Relaxed structures from a DFT study of the perfect screw dislocation in BP (F-43m)

They can include metastable forms and reference structures, such as a clean host or a free molecule. Learned potentials proposed many of the starting structures, and made any amorphous part.

A clean dipole's atoms and cell (144 B and 144 P atoms), relaxed in r2SCAN:
288
Lattice="16.9198 -15.7284 1.604 16.5667 15.7284 -1.6034 0 0 6.4152" pbc="T T T"
P 9.923 7.517 -0.702
B 22.927 8.209 -0.613
B 21.072 5.592 -0.492
P 21.071 7.555 -0.484
B 11.781 8.159 -0.513
P 11.78 10.12 -0.455
P 13.651 4.891 -0.446
P 19.219 4.93 -0.402
B 15.504 5.557 -0.394
P 15.499 7.52 -0.397
B 17.35 8.189 -0.382
P 17.339 10.152 -0.312
B 13.629 10.78 -0.327
B 19.187 10.824 -0.332
P 13.604 12.743 -0.172
P 19.151 12.789 -0.179
B 15.441 13.42 -0.11
P 1.601 -0.322 0.106
P 29.54 -0.372 0.195
B 31.377 0.31 0.174
B 3.437 0.355 0.169
B 10.048 -2.323 0.307
P 7.168 -0.305 0.307
P 3.415 2.317 0.327
B 27.605 2.92 0.531
B 5.262 2.979 0.46
P 5.263 4.94 0.519
P 24.972 -2.946 0.609
B 25.727 0.331 0.623
P 27.603 4.889 0.608
B 24.965 -4.914 0.717
P 25.742 2.283 0.708
B 7.12 5.582 0.709
B 8.984 8.18 0.842
B 8.221 -4.913 0.888
P 8.998 2.283 0.897
B 23.863 5.582 0.896
P 23.866 7.546 0.933
P 8.229 -2.946 0.996
B 8.983 0.331 0.983
P 10.86 4.889 0.997
P 6.358 -5.55 1.066
B 10.862 2.92 1.075
B 22.006 2.979 1.145
P 22.006 4.94 1.086
B 12.716 5.543 1.125
P 12.714 7.506 1.115
P 16.437 4.91 1.224
B 18.288 5.578 1.207
P 18.283 7.542 1.208
B 14.567 8.168 1.203
B 20.135 8.207 1.154
P 20.127 10.173 1.227
B 26.791 -2.323 1.298
P 23.911 -0.306 1.298
P 14.599 2.274 1.277
P 20.158 2.317 1.278
B 16.447 2.946 1.295
P 14.559 10.131 1.271
B 16.405 10.802 1.315
B 4.418 -2.259 1.403
P 12.797 -0.372 1.41
B 14.634 0.31 1.431
B 20.18 0.355 1.436
P 18.344 -0.322 1.499
P 16.375 12.766 1.46
B 18.213 13.443 1.476
P 16.552 -2.962 1.749
B 18.389 -2.285 1.733
P 4.372 -0.303 1.748
P 32.315 -0.346 1.728
B 0.667 0.332 1.744
B 12.848 -2.328 1.754
P 14.776 -13.454 1.932
B 16.624 -12.782 1.914
P 14.736 -5.598 1.938
B 16.582 -4.927 1.894
P 11.007 -2.995 1.913
P 22.117 -2.919 1.897
B 28.588 0.289 1.889
B 6.208 0.368 1.913
P 16.613 -10.819 1.985
B 18.464 -10.15 2.002
P 18.459 -8.187 2.001
B 14.744 -7.561 2.006
P 20.304 -5.555 1.982
B 23.942 -2.234 1.982
P 26.747 -0.396 1.996
B 12.893 -10.186 2.084
P 12.891 -8.222 2.093
B 20.312 -7.521 2.055
B 11.021 -4.957 2.077
B 22.156 -4.889 2.07
P 6.2 2.326 2.083
P 28.55 2.258 2.062
P 24.042 -8.182 2.276
B 26.664 5.553 2.27
B 9.16 -7.548 2.367
P 9.168 -5.585 2.401
P 25.911 -5.585 2.412
B 8.051 2.959 2.407
B 24.794 2.959 2.406
P 8.06 4.919 2.373
P 24.803 4.919 2.44
B 9.921 5.553 2.543
P 9.923 7.517 2.505
B 22.927 8.209 2.594
B 27.764 -4.957 2.736
B 5.413 -4.889 2.742
P 22.944 2.326 2.73
B 21.072 5.592 2.716
P 21.071 7.555 2.724
B 11.781 8.159 2.694
B 7.199 -2.233 2.831
P 10.004 -0.396 2.817
P 11.807 2.258 2.751
B 13.66 2.926 2.837
P 13.651 4.891 2.762
P 19.219 4.93 2.806
B 15.504 5.557 2.814
P 15.499 7.52 2.811
B 17.35 8.189 2.826
P 11.78 10.12 2.753
P 27.751 -2.995 2.9
P 5.374 -2.919 2.915
B 11.845 0.289 2.924
B 22.951 0.368 2.9
P 17.381 2.296 2.922
B 19.226 2.968 2.875
P 17.339 10.152 2.895
B 13.629 10.78 2.881
B 19.187 10.824 2.875
P 13.604 12.743 3.035
P 19.151 12.789 3.029
B 29.592 -2.328 3.059
P 15.572 -0.345 3.085
P 21.115 -0.303 3.064
B 17.41 0.332 3.069
B 15.441 13.42 3.098
B 15.618 -2.308 3.319
P 1.601 -0.322 3.313
P 13.781 -2.985 3.381
P 19.328 -2.94 3.388
B 21.162 -2.259 3.409
P 29.54 -0.372 3.403
B 31.377 0.31 3.382
B 3.437 0.355 3.376
P 17.558 -13.432 3.494
B 19.403 -12.761 3.541
P 17.516 -5.576 3.521
B 13.805 -4.948 3.536
B 19.363 -4.905 3.541
B 10.048 -2.323 3.515
P 7.168 -0.306 3.515
P 3.415 2.317 3.535
B 13.836 -12.803 3.58
P 19.396 -10.798 3.611
B 15.68 -10.172 3.603
P 15.675 -8.208 3.605
B 17.526 -7.54 3.591
P 13.828 -10.837 3.654
B 21.249 -10.136 3.701
P 21.247 -8.173 3.693
B 11.957 -7.569 3.722
P 11.957 -5.608 3.664
P 23.102 -5.551 3.746
B 27.605 2.92 3.738
B 5.262 2.979 3.667
P 5.263 4.94 3.727
B 23.103 -7.519 3.822
P 24.972 -2.946 3.816
B 25.727 0.331 3.83
P 27.603 4.889 3.816
P 10.1 -8.211 3.911
B 24.965 -4.914 3.925
P 25.742 2.283 3.916
B 7.12 5.582 3.916
B 8.984 8.18 4.049
B 8.221 -4.913 4.096
P 8.998 2.283 4.104
B 23.863 5.582 4.104
P 23.866 7.546 4.141
P 8.229 -2.946 4.204
B 8.983 0.331 4.19
P 10.86 4.889 4.204
P 6.358 -5.55 4.274
B 10.862 2.92 4.282
P 22.006 4.94 4.294
B 12.716 5.543 4.332
P 12.714 7.506 4.323
B 22.006 2.979 4.353
P 16.437 4.91 4.431
B 18.288 5.578 4.414
P 18.283 7.542 4.415
B 14.567 8.168 4.41
B 20.135 8.207 4.361
P 20.127 10.173 4.435
B 26.791 -2.323 4.506
P 23.911 -0.306 4.506
P 14.599 2.274 4.485
P 20.158 2.317 4.485
B 16.447 2.946 4.502
P 14.559 10.131 4.478
B 16.405 10.802 4.523
B 4.418 -2.259 4.611
P 12.797 -0.372 4.618
B 14.634 0.31 4.639
B 20.18 0.355 4.644
P 18.344 -0.322 4.707
P 16.375 12.766 4.668
B 18.213 13.443 4.684
B 18.389 -2.285 4.941
P 32.315 -0.346 4.935
P 16.552 -2.962 4.956
B 12.848 -2.328 4.962
P 4.371 -0.303 4.956
B 0.667 0.332 4.951
P 14.776 -13.454 5.139
B 16.624 -12.782 5.122
P 14.736 -5.598 5.146
B 16.582 -4.927 5.101
P 11.007 -2.995 5.12
P 22.117 -2.919 5.105
B 28.588 0.288 5.096
B 6.208 0.368 5.12
P 16.613 -10.819 5.193
B 18.464 -10.15 5.21
P 18.459 -8.187 5.209
B 14.744 -7.561 5.214
P 20.304 -5.555 5.19
B 23.942 -2.234 5.19
P 26.747 -0.396 5.204
B 12.893 -10.186 5.292
P 12.891 -8.222 5.301
B 20.312 -7.521 5.263
B 11.021 -4.957 5.285
B 22.156 -4.889 5.278
P 6.2 2.326 5.29
P 28.55 2.258 5.27
P 24.042 -8.182 5.484
B 26.664 5.553 5.477
B 9.16 -7.548 5.574
P 9.168 -5.585 5.608
P 25.911 -5.585 5.619
B 8.051 2.959 5.615
B 24.794 2.959 5.613
P 8.06 4.919 5.581
P 24.803 4.919 5.647
B 9.921 5.553 5.751
B 27.764 -4.957 5.943
B 5.413 -4.889 5.95
P 22.944 2.326 5.938
B 7.199 -2.233 6.038
P 10.004 -0.396 6.024
P 11.807 2.258 5.958
B 13.66 2.926 6.044
P 27.751 -2.995 6.108
P 5.374 -2.919 6.123
B 11.845 0.289 6.132
B 22.951 0.368 6.108
P 17.381 2.296 6.13
B 19.226 2.968 6.083
B 29.592 -2.328 6.266
P 15.572 -0.345 6.293
P 21.115 -0.303 6.272
B 17.41 0.332 6.276
B 15.618 -2.308 6.526
P 13.781 -2.985 6.589
P 19.328 -2.94 6.595
B 21.162 -2.259 6.617
P 17.558 -13.432 6.702
B 19.403 -12.761 6.749
P 17.516 -5.576 6.729
B 13.805 -4.948 6.743
B 19.363 -4.905 6.749
B 13.836 -12.803 6.787
P 19.396 -10.798 6.818
B 15.68 -10.172 6.811
P 15.675 -8.208 6.813
B 17.526 -7.54 6.799
P 13.828 -10.837 6.862
B 21.249 -10.136 6.909
P 21.247 -8.173 6.901
B 11.957 -7.569 6.93
P 11.957 -5.608 6.871
B 23.103 -7.519 7.03
P 23.102 -5.551 6.954
P 10.1 -8.211 7.118

A clean dipole's atoms and cell (144 B and 144 P atoms), relaxed in r2SCAN:
288
Lattice="16.9881 -15.7476 1.6039 16.5727 15.7476 -1.6035 0 0 6.4152" pbc="T T T"
B 24.127 8.196 -0.789
P 11.097 7.496 -0.56
P 22.26 7.574 -0.613
B 11.097 5.531 -0.519
B 12.954 8.161 -0.452
B 20.381 10.856 -0.467
P 14.838 4.906 -0.367
P 20.405 4.955 -0.438
B 16.687 5.58 -0.365
P 16.679 7.545 -0.4
B 18.532 8.218 -0.434
P 12.952 10.126 -0.423
P 18.525 10.184 -0.397
B 14.802 10.799 -0.357
B 14.863 2.941 -0.256
P 14.785 12.765 -0.253
P 18.572 2.315 -0.235
B 16.625 13.446 -0.224
P 22.274 -0.293 0.03
B 13.125 0.295 -0.023
B 32.624 0.32 0.005
P 16.576 15.414 -0.042
P 11.329 -0.389 0.058
B 4.655 0.374 0.059
P 20.565 -2.931 0.324
B 11.295 -2.363 0.295
B 24.015 0.453 0.319
P 4.58 2.33 0.294
B 28.844 2.907 0.315
B 22.41 -2.252 0.418
P 26.992 2.222 0.406
P 9.459 -3.083 0.519
B 6.436 2.943 0.517
B 9.442 -5.01 0.596
P 6.43 4.928 0.595
P 24.339 -5.578 0.723
B 25.064 5.575 0.721
P 8.292 7.529 0.819
P 25.074 7.537 0.756
P 7.561 -5.588 0.85
B 8.288 5.562 0.855
B 26.202 -4.953 0.987
B 23.165 3.085 1.047
P 23.183 4.999 0.97
B 10.16 8.154 0.999
B 21.327 8.225 1.041
P 26.206 -2.979 1.068
P 12.042 4.884 1.138
P 19.469 7.567 1.15
P 21.325 10.195 1.081
B 5.629 -2.231 1.183
P 10.21 2.242 1.157
P 17.623 4.931 1.247
B 13.897 5.552 1.208
B 19.473 5.603 1.18
P 13.89 7.517 1.171
B 15.743 8.189 1.204
P 15.735 10.153 1.237
B 12.017 10.775 1.169
B 17.583 10.828 1.235
P 3.785 -2.92 1.258
B 28.059 -2.352 1.28
P 21.332 2.349 1.28
B 12.062 2.917 1.256
P 17.559 12.792 1.345
P 15.802 2.287 1.386
B 17.642 2.965 1.354
P 8.602 -0.45 1.525
P 27.998 -0.394 1.505
B 21.282 0.373 1.525
P 14.022 -0.363 1.628
P 19.499 -0.308 1.607
B 1.825 0.348 1.6
B 10.368 0.287 1.579
B 15.855 0.32 1.582
B 29.843 0.295 1.591
P 5.559 -0.267 1.683
P 16.004 -13.46 1.795
B 17.844 -12.779 1.825
P 17.766 -2.956 1.834
B 14.06 -2.33 1.81
P 17.828 -10.814 1.932
P 15.942 -5.596 1.941
B 17.791 -4.921 1.944
P 12.22 -3.008 1.905
B 19.604 -2.272 1.854
P 29.792 2.258 1.853
B 3.632 2.991 1.895
P 12.248 -10.869 2.038
B 14.104 -10.199 1.97
B 19.677 -10.141 1.999
P 14.097 -8.233 2.007
P 19.675 -8.177 2.029
B 15.95 -7.561 1.974
B 12.226 -4.971 2.009
B 21.53 -7.508 2.139
P 21.53 -5.546 2.098
B 8.499 -2.34 2.116
B 10.368 -7.589 2.18
P 10.373 -5.634 2.168
P 23.407 -2.929 2.166
P 7.351 2.381 2.239
B 26.014 2.926 2.154
P 26.02 4.893 2.241
B 23.397 -4.904 2.25
B 24.038 0.486 2.258
B 24.128 8.203 2.423
B 6.618 -4.906 2.532
B 7.258 0.486 2.525
P 24.131 2.381 2.544
P 9.239 4.895 2.541
P 27.152 -5.636 2.614
P 6.626 -2.93 2.616
B 9.234 2.927 2.628
B 22.26 5.613 2.628
P 22.262 7.574 2.612
B 25.28 -2.34 2.666
B 11.1 5.541 2.692
P 11.097 7.508 2.65
B 20.377 10.85 2.736
P 14.835 4.903 2.84
P 20.405 4.955 2.778
B 16.686 5.578 2.841
P 16.678 7.543 2.807
B 12.954 8.166 2.756
B 18.531 8.215 2.772
P 12.95 10.129 2.786
P 18.524 10.18 2.808
P 28.999 -3.009 2.878
B 2.823 -2.271 2.928
P 13.012 2.257 2.929
B 14.858 2.937 2.95
B 20.412 2.992 2.887
B 14.8 10.801 2.851
B 30.84 -2.331 2.972
P 18.573 2.315 2.981
P 14.781 12.767 2.956
B 16.622 13.447 2.987
P 22.339 -0.267 3.099
P 30.802 -0.363 3.154
P 2.718 -0.307 3.175
P 16.783 -0.334 3.221
B 13.063 0.294 3.192
B 18.605 0.348 3.182
B 27.149 0.287 3.204
B 32.636 0.32 3.201
P 16.569 15.413 3.182
P 11.218 -0.395 3.277
P 25.383 -0.45 3.257
B 4.502 0.373 3.257
P 18.781 -13.434 3.404
B 15.065 -12.81 3.436
P 14.993 -2.983 3.432
B 16.833 -2.301 3.402
P 15.043 -10.844 3.546
B 16.894 -10.169 3.545
B 15.01 -4.948 3.536
P 20.565 -2.92 3.526
B 11.279 -2.352 3.502
P 4.552 2.349 3.503
B 28.843 2.917 3.528
P 20.612 -10.794 3.608
P 16.886 -8.204 3.579
B 13.163 -7.585 3.63
B 18.74 -7.53 3.614
P 13.161 -5.621 3.601
P 18.733 -5.564 3.577
B 20.588 -4.891 3.648
B 22.409 -2.231 3.6
P 26.99 2.243 3.626
B 11.309 -10.212 3.695
P 11.308 -8.249 3.737
P 9.426 -2.98 3.714
B 6.385 3.085 3.735
B 22.467 -10.136 3.758
P 22.469 -8.177 3.774
B 9.421 -4.953 3.796
P 6.403 4.999 3.812
P 24.342 -5.587 3.93
B 25.069 5.562 3.926
B 24.334 -7.551 3.964
P 8.294 7.536 4.029
P 25.073 7.528 3.961
P 7.559 -5.578 4.061
B 8.284 5.574 4.062
B 26.223 -5.01 4.186
P 23.21 4.928 4.187
B 10.159 8.162 4.219
B 21.32 8.237 4.248
P 26.239 -3.083 4.263
B 23.216 2.943 4.265
P 12.041 4.878 4.347
P 21.318 10.198 4.291
B 5.63 -2.252 4.364
P 10.212 2.222 4.376
B 13.897 5.549 4.416
B 19.468 5.606 4.387
P 13.89 7.515 4.378
P 19.466 7.57 4.357
B 15.744 8.188 4.411
P 15.736 10.154 4.444
B 12.018 10.777 4.383
B 17.587 10.829 4.442
P 3.785 -2.931 4.457
B 28.075 -2.363 4.487
B 7.235 0.452 4.463
P 21.36 2.33 4.488
B 12.064 2.906 4.467
P 17.619 4.933 4.455
P 15.796 2.287 4.591
B 17.636 2.968 4.561
P 17.565 12.796 4.551
P 28.109 -0.389 4.724
B 21.435 0.374 4.723
P 14.022 -0.363 4.818
P 5.494 -0.293 4.752
P 19.576 -0.308 4.806
B 1.828 0.348 4.831
B 15.844 0.32 4.778
B 29.906 0.295 4.805
B 10.304 0.257 4.875
P 16.009 -13.461 5
B 17.85 -12.783 5.032
P 17.773 -2.951 5.043
B 14.057 -2.33 5.012
P 17.83 -10.817 5.139
P 15.944 -5.593 5.15
P 12.218 -3.009 5.105
B 19.617 -2.27 5.064
P 29.803 2.259 5.059
B 3.632 2.993 5.114
P 12.25 -10.864 5.249
B 14.105 -10.196 5.179
B 19.681 -10.146 5.206
P 14.098 -8.231 5.216
P 19.675 -8.182 5.236
B 15.951 -7.558 5.183
B 12.225 -4.972 5.211
B 17.795 -4.917 5.152
B 21.533 -7.525 5.344
P 21.528 -5.557 5.303
P 7.349 2.311 5.308
B 10.366 -7.59 5.375
P 10.37 -5.629 5.358
P 23.387 -2.937 5.362
B 8.495 -2.411 5.411
B 25.994 2.921 5.388
B 23.388 -4.91 5.453
P 8.571 -0.496 5.463
P 26.01 4.891 5.456
B 6.607 -4.907 5.744
P 25.351 -0.496 5.734
P 9.23 4.889 5.742
P 27.151 -5.626 5.84
P 6.607 -2.935 5.835
B 25.275 -2.412 5.786
B 9.213 2.92 5.81
B 22.256 5.62 5.813
P 24.13 2.311 5.889
P 28.999 -3.008 6.092
B 2.837 -2.272 6.133
P 13.022 2.26 6.139
B 20.412 2.993 6.083
B 30.838 -2.329 6.186
B 27.084 0.257 6.322
P 30.803 -0.363 6.38
P 2.796 -0.309 6.391
P 16.776 -0.334 6.412
B 18.608 0.348 6.366
P 18.78 -13.433 6.621
B 15.07 -12.808 6.642
P 14.989 -2.981 6.638
B 16.829 -2.301 6.607
B 15.008 -4.947 6.743
P 15.045 -10.843 6.753
P 20.613 -10.792 6.824
B 16.895 -10.169 6.751
P 16.887 -8.204 6.786
B 13.161 -7.584 6.838
B 18.739 -7.532 6.821
P 13.157 -5.619 6.808
P 18.732 -5.567 6.785
B 11.303 -10.211 6.904
P 11.302 -8.242 6.944
B 20.585 -4.898 6.856
B 22.465 -10.126 6.988
P 22.468 -8.171 6.999
B 24.336 -7.546 7.174

A clean dipole's atoms and cell (144 B and 144 P atoms), relaxed in r2SCAN:
288
Lattice="17.1216 -15.7568 1.6039 16.4499 15.7568 -1.6036 0 0 6.4152" pbc="T T T"
P 9.904 7.502 -0.692
B 22.943 8.277 -0.57
B 21.079 5.635 -0.501
P 21.076 7.609 -0.461
B 11.785 8.076 -0.528
P 11.795 9.994 -0.453
P 19.224 4.954 -0.43
B 15.492 5.546 -0.428
P 15.486 7.514 -0.395
B 17.333 8.203 -0.362
B 13.603 10.757 -0.277
P 17.306 10.17 -0.25
B 19.144 10.867 -0.24
P 13.595 12.737 -0.062
P 19.063 12.829 0.014
B 15.376 13.433 0.025
P 1.567 -0.312 0.239
B 31.408 0.289 0.316
B 3.4 0.38 0.314
P 29.561 -0.402 0.376
P 7.074 -0.241 0.44
P 3.379 2.345 0.41
P 8.647 -2.95 0.499
B 5.222 3.033 0.533
P 5.221 4.986 0.543
B 23.771 -2.067 0.553
B 27.62 2.921 0.633
B 8.417 -4.911 0.742
B 8.937 0.361 0.691
P 8.962 2.317 0.74
P 27.628 4.884 0.657
B 7.085 5.617 0.666
B 25.177 -4.91 0.843
B 25.733 0.386 0.875
P 25.75 2.331 0.853
P 10.84 4.88 0.946
B 23.871 5.616 0.944
B 8.955 8.173 0.863
P 25.382 -2.921 0.974
P 23.865 -0.198 1.02
B 10.833 2.913 0.967
P 23.872 7.582 0.97
P 6.502 -5.484 1.12
B 22.01 3.028 1.098
P 22.007 4.984 1.082
B 12.705 5.511 1.086
P 12.707 7.469 1.109
P 12.742 -0.417 1.238
P 14.584 2.248 1.182
P 20.166 2.344 1.204
B 16.439 2.938 1.217
P 16.432 4.906 1.184
B 18.284 5.596 1.183
P 18.277 7.565 1.221
B 14.552 8.153 1.213
B 20.13 8.258 1.184
B 14.605 0.277 1.294
B 20.186 0.379 1.301
P 14.535 10.119 1.317
P 20.108 10.23 1.305
P 18.356 -0.312 1.372
B 16.365 10.814 1.385
P 22.174 -2.868 1.479
P 16.63 -2.976 1.623
B 18.435 -2.279 1.57
P 16.294 12.781 1.586
B 18.099 13.478 1.639
B 12.869 -2.371 1.67
B 4.458 -2.237 1.713
B 16.701 -4.943 1.824
P 14.871 -5.638 1.892
P 20.444 -5.528 1.902
B 22.295 -4.823 1.946
P 32.364 -0.36 1.862
P 4.348 -0.278 1.904
B 0.627 0.338 1.87
P 14.927 -13.502 2.028
B 16.778 -12.815 1.992
P 16.769 -10.849 2.024
B 18.621 -10.159 2.025
P 18.614 -8.192 1.987
B 14.888 -7.603 1.996
B 20.466 -7.499 2.022
B 13.042 -10.244 2.123
P 13.044 -8.287 2.1
B 11.165 -5.08 2.133
B 28.53 0.243 2.098
B 6.187 0.362 2.083
P 6.171 2.343 2.147
B 30.421 2.892 2.067
P 24.208 -8.174 2.242
B 9.48 -2.298 2.193
P 28.549 2.232 2.176
B 9.291 -7.584 2.346
P 9.297 -5.63 2.315
B 8.028 2.983 2.307
P 8.028 4.946 2.312
B 26.684 5.543 2.308
P 11.195 -3.165 2.373
P 27.981 -3.165 2.44
P 9.819 -0.337 2.366
P 26.605 -0.337 2.447
P 26.083 -5.63 2.498
B 24.813 2.981 2.506
P 24.812 4.943 2.5
B 9.899 5.55 2.503
P 9.9 7.513 2.512
B 26.266 -2.298 2.619
P 11.764 2.229 2.638
B 22.939 8.271 2.638
B 27.951 -5.08 2.68
B 11.745 0.241 2.715
B 22.973 0.362 2.73
P 22.956 2.342 2.665
B 13.638 2.885 2.747
P 13.639 4.854 2.711
B 21.073 5.649 2.706
P 21.071 7.613 2.747
B 11.761 8.144 2.679
P 17.382 2.303 2.838
B 19.228 2.992 2.804
P 19.222 4.959 2.777
B 15.493 5.541 2.78
P 15.488 7.508 2.813
B 17.334 8.198 2.846
P 11.758 10.113 2.751
B 5.509 -4.823 2.866
P 21.133 -0.279 2.909
B 17.412 0.338 2.943
B 13.591 10.772 2.925
P 15.578 -0.359 2.95
P 17.305 10.163 2.957
B 19.137 10.865 2.968
B 29.655 -2.372 3.142
B 21.244 -2.238 3.099
P 13.501 12.733 3.117
P 19.4 -2.929 3.195
B 15.711 -2.323 3.183
P 19.001 12.829 3.214
B 15.332 13.434 3.208
P 13.931 -3.02 3.271
P 5.388 -2.867 3.333
B 19.48 -4.892 3.449
P 1.57 -0.312 3.441
P 17.642 -5.588 3.459
B 13.939 -5 3.486
B 31.391 0.277 3.517
B 3.401 0.38 3.511
P 17.719 -13.454 3.578
B 19.564 -12.764 3.612
P 19.559 -10.797 3.64
B 15.828 -10.212 3.637
P 15.822 -8.244 3.604
B 17.669 -7.555 3.571
P 29.527 -0.417 3.574
P 3.38 2.345 3.609
P 13.971 -10.891 3.706
B 21.41 -10.105 3.711
P 21.41 -8.14 3.67
B 12.12 -7.682 3.738
P 12.13 -5.763 3.662
P 23.289 -5.482 3.693
B 5.225 3.029 3.714
P 5.223 4.987 3.731
B 23.278 -7.476 3.779
P 8.597 -2.92 3.839
P 7.079 -0.198 3.793
B 27.618 2.914 3.848
P 10.239 -8.257 3.902
B 8.947 0.386 3.937
P 27.625 4.882 3.87
B 7.088 5.619 3.868
B 8.391 -4.909 3.97
P 8.964 2.331 3.96
B 25.203 -4.91 4.071
B 25.723 0.361 4.122
P 25.747 2.318 4.073
B 23.873 5.62 4.148
B 8.968 8.175 4.077
B 10.834 2.921 4.178
P 10.841 4.886 4.152
P 23.878 7.587 4.174
P 6.495 -5.502 4.335
P 25.433 -2.949 4.314
B 6.985 -2.067 4.26
B 22.008 3.034 4.28
P 22.008 4.988 4.27
B 12.706 5.514 4.279
P 12.707 7.469 4.296
P 12.776 -0.403 4.437
P 23.859 -0.241 4.373
P 14.591 2.254 4.39
P 20.165 2.345 4.402
B 16.442 2.941 4.425
P 16.433 4.906 4.393
B 18.283 5.595 4.393
P 18.275 7.561 4.431
B 14.55 8.155 4.414
B 20.124 8.251 4.394
B 14.622 0.289 4.499
B 20.186 0.38 4.499
P 14.531 10.12 4.518
P 20.099 10.217 4.513
P 18.353 -0.312 4.573
B 16.362 10.814 4.59
P 11.304 -3.17 4.729
P 16.613 -2.977 4.833
P 22.108 -2.892 4.794
B 13.007 -2.348 4.821
B 18.432 -2.279 4.766
P 16.277 12.78 4.791
B 4.328 -2.241 4.913
B 18.096 13.479 4.858
B 16.698 -4.943 5.034
P 14.866 -5.637 5.106
P 20.434 -5.54 5.113
B 23.81 -2.09 5.087
P 32.357 -0.36 5.064
P 4.322 -0.258 5.113
B 0.627 0.333 5.075
P 14.919 -13.509 5.233
B 16.774 -12.82 5.199
P 16.767 -10.853 5.232
B 18.618 -10.163 5.233
P 18.61 -8.197 5.195
B 14.886 -7.603 5.21
B 20.46 -7.506 5.233
B 11.196 -5.051 5.249
B 22.276 -4.845 5.172
B 13.041 -10.245 5.346
P 13.042 -8.289 5.328
B 28.557 0.242 5.307
B 6.126 0.518 5.298
B 30.428 2.889 5.275
P 24.214 -8.17 5.448
B 9.719 -2.315 5.354
P 28.562 2.231 5.385
P 6.139 2.424 5.36
B 9.303 -7.581 5.546
P 9.322 -5.626 5.504
B 8.019 3 5.516
P 8.027 4.954 5.522
B 26.686 5.556 5.517
P 9.883 -0.34 5.564
P 26.108 -5.627 5.724
P 26.669 -0.34 5.664
B 24.806 3.001 5.712
P 24.814 4.956 5.706
B 9.899 5.548 5.713
P 11.776 2.233 5.843
B 26.505 -2.316 5.875
B 11.772 0.244 5.921
B 22.912 0.518 5.93
P 22.925 2.425 5.868
P 13.638 4.867 5.918
B 27.982 -5.052 5.979
P 17.384 2.299 6.047
B 13.64 2.895 5.953
B 19.232 2.987 6.012
B 5.491 -4.845 6.056
B 7.024 -2.09 6.141
P 21.108 -0.258 6.115
P 15.572 -0.362 6.164
B 17.413 0.333 6.153
B 21.113 -2.241 6.315
P 5.322 -2.892 6.434
P 19.337 -2.927 6.411
B 15.669 -2.323 6.416
B 29.793 -2.348 6.407
P 28.09 -3.17 6.5
P 13.837 -3.024 6.507
P 17.641 -5.593 6.667
B 13.927 -4.984 6.699
B 19.473 -4.89 6.656
P 17.719 -13.457 6.785
B 19.567 -12.77 6.819
P 19.559 -10.803 6.847
B 15.829 -10.214 6.844
P 15.824 -8.248 6.811
B 17.669 -7.558 6.778
P 13.977 -10.901 6.913
B 21.414 -10.124 6.918
P 21.41 -8.152 6.877
B 12.097 -7.612 6.945
P 12.094 -5.643 6.873
P 23.28 -5.504 6.893
B 23.276 -7.49 6.986
P 10.236 -8.241 7.112
